Relaxed structures: Fm-3m LaBi(100) on F-43m ScPtSb(110)

4 cells of LaBi(100) on 3 of ScPtSb(110), with [001] along [001]; the film is strained by +1.4% and −4.4% in the plane and +0.4% along its normal. The learned potential PET-MAD placed the film on the substrate, for up to three pairs of terminations. DFT then relaxed up to 6 Å on each side of the interface, with the rest of the substrate held and the rest of the film rigid, and the same atoms of each slab alone.

The interface (16 Bi, 16 La, 30 Pt, 30 Sb and 30 Sc atoms), relaxed in r2SCAN+rVV10:
122
Lattice="0 6.3384 0 -13.4459 0 0 0 0 46.08" pbc="T T F"
Sb -11.202 6.236 6.534
Sb -6.72 6.236 6.534
Sb -2.238 6.236 6.534
Sc -11.202 3.084 6.813
Sc -6.72 3.084 6.813
Sc -2.238 3.084 6.813
Pt -13.444 1.497 6.896
Pt -8.963 1.497 6.896
Pt -4.481 1.497 6.896
Sc -8.963 6.318 8.946
Sc -4.481 6.318 8.946
Sc 0.001 6.318 8.946
Sb -8.964 3.183 8.965
Sb -4.482 3.183 8.965
Sb 0 3.183 8.965
Pt -11.208 4.739 8.962
Pt -6.726 4.739 8.962
Pt -2.244 4.739 8.962
Sb -11.205 0 11.198
Sb -6.723 0 11.198
Sb -2.241 0 11.198
Pt -8.964 1.585 11.198
Pt -4.482 1.585 11.198
Pt 0 1.585 11.198
Sc -11.205 3.169 11.198
Sc -6.723 3.169 11.198
Sc -2.241 3.169 11.198
Sc -8.964 0 13.439
Sc -4.482 0 13.439
Sc 0 0 13.439
Sb -8.964 3.169 13.439
Sb -4.482 3.169 13.439
Sb 0 3.169 13.439
Pt -11.205 4.754 13.439
Pt -6.723 4.754 13.439
Pt -2.241 4.754 13.439
Sb -11.205 0 15.68
Sb -6.723 0 15.68
Sb -2.241 0 15.68
Pt -8.964 1.585 15.68
Pt -4.482 1.585 15.68
Pt 0 1.585 15.68
Sc -11.205 3.169 15.68
Sc -6.723 3.169 15.68
Sc -2.241 3.169 15.68
Sc -8.964 0 17.921
Sc -4.482 0 17.921
Sc 0 0 17.921
Sb -8.964 3.169 17.921
Sb -4.482 3.169 17.921
Sb 0 3.169 17.921
Pt -11.205 4.754 17.921
Pt -6.723 4.754 17.921
Pt -2.241 4.754 17.921
Sb -11.205 0 20.162
Sb -6.723 0 20.162
Sb -2.241 0 20.162
Pt -8.964 1.585 20.162
Pt -4.482 1.585 20.162
Pt 0 1.585 20.162
Sc -11.205 3.169 20.162
Sc -6.723 3.169 20.162
Sc -2.241 3.169 20.162
Sc -8.964 0.003 22.421
Sb -13.429 3.166 22.391
Sb -8.964 3.178 22.401
Sb -4.498 3.166 22.391
Pt -2.241 4.733 22.365
Pt -11.198 4.769 22.432
Pt -6.73 4.769 22.432
Sc -13.431 6.319 22.38
Sc -4.497 6.319 22.38
Sb -2.241 6.336 24.547
Pt -4.483 1.541 24.582
Pt 0.001 1.541 24.583
Pt -8.964 1.592 24.599
Sc -2.241 3.115 24.583
Sb -11.198 0.031 24.7
Sb -6.729 0.031 24.7
Sc -11.221 3.225 24.694
Sc -6.706 3.225 24.694
Pt -2.241 4.642 26.651
Sb -8.964 3.317 26.756
Sc -4.352 6.299 26.822
Sc -0.13 6.299 26.823
Sb -13.407 3.063 26.888
Sb -4.521 3.063 26.888
Sc -8.963 0.222 26.971
Pt -11.257 4.937 26.978
Pt -6.67 4.937 26.978
Bi -2.24 0.83 29.322
La -12.197 1.373 29.65
La -2.241 4.042 29.567
La -5.728 1.371 29.652
La -8.963 4.27 29.737
Bi -12.253 4.59 29.71
Bi -5.674 4.589 29.71
Bi -8.962 1.078 29.866
La -2.239 1.114 32.897
Bi -2.24 4.282 32.924
Bi -12.352 1.202 32.968
La -8.962 1.175 33.044
Bi -5.573 1.202 32.968
La -12.316 4.363 32.974
La -5.609 4.363 32.975
Bi -8.963 4.33 33.06
La -12.321 1.175 36.318
Bi -8.966 1.175 36.273
La -5.598 1.175 36.318
Bi -2.243 1.175 36.273
Bi -12.328 4.344 36.273
La -8.96 4.344 36.318
Bi -5.605 4.344 36.273
La -2.237 4.344 36.318
La -8.963 1.18 39.49
La -2.24 1.18 39.49
La -12.324 4.35 39.49
La -5.601 4.35 39.49
Bi -12.324 1.18 39.627
Bi -5.601 1.18 39.627
Bi -8.963 4.349 39.627
Bi -2.24 4.349 39.627

The strained slab of Fm-3m LaBi(100) alone (16 Bi and 16 La atoms), relaxed in r2SCAN+rVV10:
32
Lattice="0 6.3384 0 -13.4459 0 0 0 0 23.04" pbc="T T F"
Bi -8.97 1.696 6.485
Bi -2.247 1.696 6.485
Bi -12.332 4.865 6.484
Bi -5.608 4.865 6.484
La -12.331 1.696 6.648
La -5.608 1.696 6.648
La -8.969 4.865 6.648
La -2.247 4.865 6.648
Bi -12.331 1.694 9.895
La -8.97 1.695 9.859
Bi -5.608 1.694 9.895
La -2.247 1.695 9.859
La -12.332 4.864 9.858
Bi -8.97 4.864 9.895
La -5.608 4.864 9.857
Bi -2.247 4.864 9.895
La -12.329 1.692 13.215
Bi -8.974 1.693 13.17
La -5.606 1.692 13.215
Bi -2.251 1.693 13.17
Bi -12.335 4.862 13.17
La -8.967 4.862 13.215
Bi -5.612 4.862 13.17
La -2.244 4.862 13.215
La -8.971 1.698 16.386
La -2.248 1.698 16.386
La -12.332 4.867 16.386
La -5.609 4.867 16.386
Bi -12.332 1.698 16.523
Bi -5.609 1.698 16.523
Bi -8.97 4.867 16.523
Bi -2.248 4.867 16.523
